Relaxed structures: I4/mmm Ca2ZnN2(001) on P63mc CdSe(10-10)

7 cells of Ca2ZnN2(001) on 3 of CdSe(10-10), with [2-10] along [1-21-3]; the film is strained by +4.0% and −0.9% in the plane and −0.5% along its normal. The learned potential PET-MAD placed the film on the substrate, for up to three pairs of terminations. DFT then relaxed up to 6 Å on each side of the interface, with the rest of the substrate held and the rest of the film rigid, and the same atoms of each slab alone.

The interface (56 Ca, 36 Cd, 56 N, 36 Se and 28 Zn atoms), relaxed in r2SCAN+rVV10:
212
Lattice="4.3285 7.0487 0 -8.6569 7.0487 0 0 0 60.48" pbc="T T F"
Se -2.165 4.154 7.642
Se 2.163 4.154 7.642
Se -2.165 11.203 7.642
Cd -6.49 6.535 8.479
Cd -2.161 6.535 8.479
Cd 2.167 6.535 8.479
Cd -4.328 3.524 8.99
Cd 0 3.524 8.99
Cd -4.328 10.572 8.99
Se 0.001 0.805 9.11
Se -4.327 7.853 9.11
Se 0.001 7.853 9.11
Se -4.329 4.354 11.544
Se -0.001 4.354 11.544
Se -4.329 11.402 11.544
Cd -4.328 7.003 11.629
Cd 0.001 7.003 11.629
Cd -4.328 14.052 11.629
Cd -2.164 3.523 12.822
Cd 2.164 3.523 12.822
Se -6.493 7.919 12.822
Se -2.164 7.919 12.822
Se 2.164 7.919 12.822
Cd -2.164 10.571 12.822
Se -2.164 4.394 15.321
Se 2.164 4.394 15.321
Cd -6.493 7.047 15.321
Cd -2.164 7.047 15.321
Cd 2.164 7.047 15.321
Se -2.164 11.443 15.321
Se 0 0.87 16.57
Cd 0 3.523 16.57
Se -4.329 7.919 16.57
Se 0 7.919 16.57
Cd -4.329 10.571 16.57
Cd 0 10.571 16.57
Se -4.329 4.394 19.069
Se 0 4.394 19.069
Cd -4.329 7.047 19.069
Cd 0 7.047 19.069
Cd 4.328 7.047 19.069
Se -4.329 11.443 19.069
Cd -2.164 3.523 20.319
Cd 2.164 3.523 20.319
Se -6.493 7.919 20.319
Se -2.164 7.919 20.319
Se 2.164 7.919 20.319
Cd -2.164 10.571 20.319
Se -2.164 4.394 22.818
Se 2.164 4.394 22.818
Cd -6.493 7.047 22.818
Cd -2.164 7.047 22.818
Cd 2.164 7.047 22.818
Se -2.164 11.443 22.818
Se -0.006 8.144 23.766
Se 0.003 0.864 23.961
Cd 0.012 3.474 24.007
Se -4.327 7.92 24.017
Cd -4.326 3.725 24.243
Cd -4.336 10.578 24.151
Cd -0.168 7.194 26.139
Cd -8.338 7.011 26.429
Se -0.161 4.514 26.46
Cd -4.366 7.074 26.528
Se -4.327 11.45 26.744
Se -4.144 4.381 26.853
Se 2.171 7.637 27.254
Se -6.44 8.292 27.528
Se -2.148 7.958 27.569
Cd -1.776 3.094 27.942
Cd 1.945 4.792 27.96
Cd -2.099 10.611 27.953
Ca -0.92 5.752 29.864
Ca 1.063 2.319 30.021
Ca -5.794 6.607 29.972
N -1.458 3.024 30.125
Ca -3.998 3.542 30.111
N 1.588 5.03 30.108
Ca 2.229 7.529 30.115
Ca -4.481 11.562 30.092
N -2.079 11.091 30.158
Ca -2.79 8.428 30.272
N -3.374 5.977 30.428
N -8.29 6.983 30.456
N -0.205 8.057 30.483
N -5.136 9.139 30.49
Zn -1.473 3.071 31.987
Zn 1.614 4.939 31.972
Zn -2.089 11.049 32.025
Zn -3.354 5.961 32.228
Zn -8.276 6.987 32.249
Zn -0.218 8.03 32.27
Zn -5.184 9.073 32.275
N -1.48 2.984 33.815
N 1.617 4.988 33.802
N -2.095 11.033 33.844
N -3.326 5.996 34.041
N -8.281 7.008 34.061
N -0.239 8.009 34.077
N -5.201 9.014 34.079
Ca 0.994 2.458 34.167
Ca -3.951 3.478 34.175
Ca -0.858 5.514 34.156
Ca -5.8 6.524 34.189
Ca 2.237 7.511 34.16
Ca -2.719 8.499 34.204
Ca -4.57 11.54 34.171
Ca -1.477 2.978 36.347
Ca 1.615 4.992 36.347
Ca -3.332 5.999 36.347
Ca -8.279 7.006 36.347
Ca -0.24 8.013 36.347
Ca -5.187 9.02 36.347
Ca -2.095 11.034 36.347
N 0.995 2.474 36.552
N -3.952 3.481 36.552
N -0.86 5.495 36.552
N -5.807 6.502 36.552
N 2.232 7.509 36.552
N -2.715 8.515 36.552
N -4.57 11.536 36.552
Zn 0.996 2.474 38.377
Zn -3.951 3.481 38.377
Zn -0.859 5.495 38.377
Zn -5.806 6.502 38.377
Zn 2.232 7.509 38.377
Zn -2.715 8.516 38.377
Zn -4.57 11.537 38.377
N 0.996 2.474 40.202
N -3.951 3.481 40.202
N -0.859 5.495 40.202
N -5.806 6.502 40.202
N 2.232 7.509 40.202
N -2.714 8.516 40.202
N -4.569 11.537 40.202
Ca -1.477 2.978 40.405
Ca 1.615 4.992 40.405
Ca -3.332 5.999 40.405
Ca -8.279 7.006 40.405
Ca -0.24 8.013 40.405
Ca -5.187 9.02 40.405
Ca -2.095 11.034 40.405
Ca 0.996 2.474 42.581
Ca -3.95 3.482 42.581
Ca -0.859 5.495 42.581
Ca -5.806 6.502 42.581
Ca 2.233 7.509 42.581
Ca -2.714 8.516 42.581
Ca -4.569 11.537 42.581
N -1.478 2.977 42.785
N 1.614 4.991 42.785
N -3.333 5.998 42.785
N -8.28 7.005 42.785
N -0.241 8.012 42.785
N -5.188 9.019 42.785
N -2.097 11.033 42.785
Zn -1.478 2.978 44.61
Zn 1.614 4.992 44.61
Zn -3.333 5.999 44.61
Zn -8.28 7.006 44.61
Zn -0.241 8.013 44.61
Zn -5.188 9.02 44.61
Zn -2.096 11.034 44.61
N -1.478 2.978 46.435
N 1.614 4.992 46.435
N -3.333 5.999 46.435
N -8.28 7.006 46.435
N -0.241 8.013 46.435
N -5.188 9.02 46.435
N -2.096 11.034 46.435
Ca 0.996 2.475 46.638
Ca -3.95 3.482 46.638
Ca -0.859 5.495 46.638
Ca -5.806 6.502 46.638
Ca 2.233 7.509 46.638
Ca -2.714 8.516 46.638
Ca -4.569 11.537 46.638
Ca -1.476 2.978 48.79
Ca 1.615 4.991 48.79
Ca -3.331 5.998 48.79
Ca -8.278 7.005 48.79
Ca -0.24 8.012 48.79
Ca -5.186 9.019 48.79
Ca -2.095 11.033 48.79
N 0.998 2.472 48.989
N -3.949 3.479 48.989
N -0.858 5.493 48.989
N -5.804 6.5 48.989
N 2.234 7.506 48.989
N -2.712 8.514 48.989
N -4.568 11.534 48.989
Zn 1 2.476 50.808
Zn -3.947 3.483 50.808
Zn -0.855 5.497 50.808
Zn -5.802 6.504 50.808
Zn 2.236 7.511 50.808
Zn -2.711 8.518 50.808
Zn -4.566 11.538 50.808
N 1 2.476 52.633
N -3.947 3.483 52.633
N -0.855 5.497 52.633
N -5.802 6.504 52.633
N 2.237 7.511 52.633
N -2.71 8.518 52.633
N -4.565 11.539 52.633
Ca -1.47 2.979 52.857
Ca 1.622 4.993 52.857
Ca -3.325 6 52.857
Ca -8.272 7.007 52.857
Ca -0.233 8.014 52.857
Ca -5.18 9.021 52.857
Ca -2.089 11.035 52.857

The strained slab of I4/mmm Ca2ZnN2(001) alone (56 Ca, 56 N and 28 Zn atoms), relaxed in r2SCAN+rVV10:
140
Lattice="4.3285 7.0487 0 -8.6569 7.0487 0 0 0 35.84" pbc="T T F"
Ca 0.997 2.47 6.572
Ca -3.95 3.477 6.572
Ca -0.858 5.49 6.572
Ca -5.804 6.499 6.572
Ca 2.234 7.505 6.572
Ca -2.712 8.512 6.572
Ca -4.567 11.534 6.572
N -1.477 2.975 6.767
N 1.614 4.989 6.767
N -3.332 5.995 6.767
N -8.28 7.002 6.767
N -0.241 8.011 6.767
N -5.188 9.015 6.767
N -2.096 11.03 6.767
Zn -1.477 2.973 8.592
Zn 1.615 4.987 8.592
Zn -3.332 5.994 8.592
Zn -8.279 7.001 8.591
Zn -0.24 8.008 8.592
Zn -5.187 9.015 8.592
Zn -2.095 11.029 8.592
N -1.477 2.971 10.411
N 1.615 4.985 10.411
N -3.332 5.992 10.411
N -8.279 6.999 10.411
N -0.24 8.006 10.411
N -5.187 9.013 10.412
N -2.095 11.027 10.412
Ca 0.997 2.469 10.619
Ca -3.95 3.476 10.619
Ca -0.858 5.49 10.619
Ca -5.805 6.497 10.619
Ca 2.234 7.504 10.619
Ca -2.713 8.511 10.619
Ca -4.568 11.532 10.619
Ca -1.477 2.973 12.776
Ca 1.615 4.987 12.776
Ca -3.332 5.994 12.776
Ca -8.278 7.001 12.776
Ca -0.24 8.008 12.776
Ca -5.187 9.014 12.776
Ca -2.095 11.028 12.776
N 0.996 2.469 12.98
N -3.951 3.475 12.98
N -0.859 5.489 12.98
N -5.806 6.496 12.98
N 2.232 7.503 12.98
N -2.714 8.51 12.98
N -4.569 11.531 12.98
Zn 0.996 2.469 14.805
Zn -3.951 3.476 14.805
Zn -0.859 5.49 14.805
Zn -5.806 6.497 14.805
Zn 2.233 7.504 14.805
Zn -2.714 8.511 14.805
Zn -4.569 11.532 14.805
N 0.996 2.469 16.63
N -3.95 3.476 16.63
N -0.859 5.49 16.63
N -5.806 6.497 16.63
N 2.233 7.504 16.63
N -2.714 8.511 16.63
N -4.569 11.532 16.63
Ca -1.476 2.973 16.833
Ca 1.615 4.987 16.833
Ca -3.332 5.994 16.833
Ca -8.278 7.001 16.833
Ca -0.24 8.008 16.833
Ca -5.187 9.015 16.833
Ca -2.095 11.028 16.833
Ca 0.997 2.469 19.009
Ca -3.95 3.476 19.009
Ca -0.858 5.49 19.009
Ca -5.805 6.497 19.009
Ca 2.233 7.504 19.009
Ca -2.713 8.511 19.009
Ca -4.568 11.532 19.009
N -1.478 2.972 19.213
N 1.614 4.986 19.213
N -3.333 5.993 19.213
N -8.28 7 19.213
N -0.241 8.007 19.213
N -5.188 9.014 19.213
N -2.096 11.028 19.213
Zn -1.477 2.973 21.038
Zn 1.614 4.987 21.038
Zn -3.332 5.994 21.038
Zn -8.279 7 21.038
Zn -0.241 8.007 21.038
Zn -5.188 9.014 21.038
Zn -2.096 11.028 21.038
N -1.477 2.973 22.863
N 1.615 4.987 22.863
N -3.332 5.994 22.863
N -8.279 7 22.863
N -0.24 8.007 22.863
N -5.187 9.014 22.863
N -2.095 11.028 22.863
Ca 0.997 2.469 23.067
Ca -3.95 3.476 23.067
Ca -0.858 5.49 23.067
Ca -5.805 6.497 23.067
Ca 2.234 7.504 23.067
Ca -2.713 8.511 23.067
Ca -4.568 11.532 23.067
Ca -1.476 2.972 25.218
Ca 1.616 4.986 25.218
Ca -3.331 5.993 25.218
Ca -8.278 7 25.218
Ca -0.239 8.007 25.218
Ca -5.186 9.014 25.218
Ca -2.094 11.028 25.218
N 0.998 2.466 25.417
N -3.949 3.474 25.417
N -0.857 5.487 25.417
N -5.804 6.494 25.417
N 2.235 7.501 25.417
N -2.712 8.508 25.417
N -4.567 11.529 25.417
Zn 1 2.471 27.236
Zn -3.947 3.478 27.236
Zn -0.855 5.492 27.236
Zn -5.802 6.498 27.236
Zn 2.237 7.505 27.236
Zn -2.71 8.512 27.236
Zn -4.565 11.533 27.236
N 1 2.471 29.061
N -3.946 3.478 29.061
N -0.855 5.492 29.061
N -5.801 6.499 29.061
N 2.237 7.506 29.061
N -2.71 8.513 29.061
N -4.565 11.534 29.061
Ca -1.47 2.974 29.286
Ca 1.622 4.988 29.286
Ca -3.325 5.995 29.286
Ca -8.271 7.002 29.286
Ca -0.233 8.009 29.286
Ca -5.18 9.016 29.286
Ca -2.088 11.03 29.286
